Relaxed crystal structures

LiLa2NiO6 (R-3), relaxed in r2SCAN+U:
{"group": "R-3", "cell": {"a": 5.458, "c": 12.907}, "sites": [["Ni", "3a", 0, 0, 0], ["Li", "3b", 0, 0, 0.5], ["La", "6c", 0, 0, 0.2503], ["O", "18f", 0.1136, 0.3188, 0.0809]]}

Li7Ni3O10 (C2/m), relaxed in r2SCAN+U:
{"group": "C2/m", "cell": {"a": 4.836, "b": 14.095, "c": 4.925, "beta": 110.01}, "sites": [["Ni", "2a", 0, 0, 0], ["Ni", "4g", 0, 0.1997, 0], ["Li", "4g", 0, 0.3972, 0], ["Li", "2d", 0, 0.5, 0.5], ["Li", "4h", 0, 0.1022, 0.5], ["Li", "4h", 0, 0.3037, 0.5], ["O", "4i", 0.7589, 0, 0.2221], ["O", "8j", 0.2205, 0.0997, 0.2266], ["O", "8j", 0.2543, 0.2913, 0.2223]]}

Li3Ni4O8 (C2), relaxed in r2SCAN+U:
{"group": "C2", "cell": {"a": 10.17, "b": 5.511, "c": 5.266, "beta": 114.33}, "sites": [["Ni", "2a", 0, 0, 0], ["Ni", "2a", 0, 0.5008, 0], ["Ni", "4c", 0.2526, 0.2481, 0.0079], ["Li", "4c", 0.2731, 0.0134, 0.4797], ["Li", "2b", 0, 0.2373, 0.5], ["O", "4c", 0.8813, 0.0056, 0.1951], ["O", "4c", 0.365, -0.0103, 0.2149], ["O", "4c", 0.117, 0.2487, 0.2276], ["O", "4c", 0.1195, 0.7512, 0.2137]]}

Li3Ni4O8 (C2/m), relaxed in r2SCAN+U:
{"group": "C2/m", "cell": {"a": 10.11, "b": 5.624, "c": 5.587, "beta": 124.1}, "sites": [["Li", "2a", 0, 0, 0], ["Li", "4e", 0.25, 0.25, 0], ["Ni", "2b", 0, 0.5, 0], ["Ni", "2d", 0, 0.5, 0.5], ["Ni", "4f", 0.25, 0.25, 0.5], ["O", "4i", 0.278, 0, 0.7631], ["O", "4i", 0.2476, 0, 0.2765], ["O", "8j", -0.0007, 0.2775, 0.7523]]}

LiNi2O4 (Imma), relaxed in r2SCAN+U:
{"group": "Imma", "cell": {"a": 5.78, "b": 5.585, "c": 8.011}, "sites": [["Ni", "4e", 0, 0.25, 0.384], ["Li", "4a", 0, 0, 0], ["Ni", "4d", 0.25, 0.25, 0.75], ["O", "8h", 0, 0.0242, 0.7491], ["O", "8i", 0.2451, 0.25, 0.9811]]}
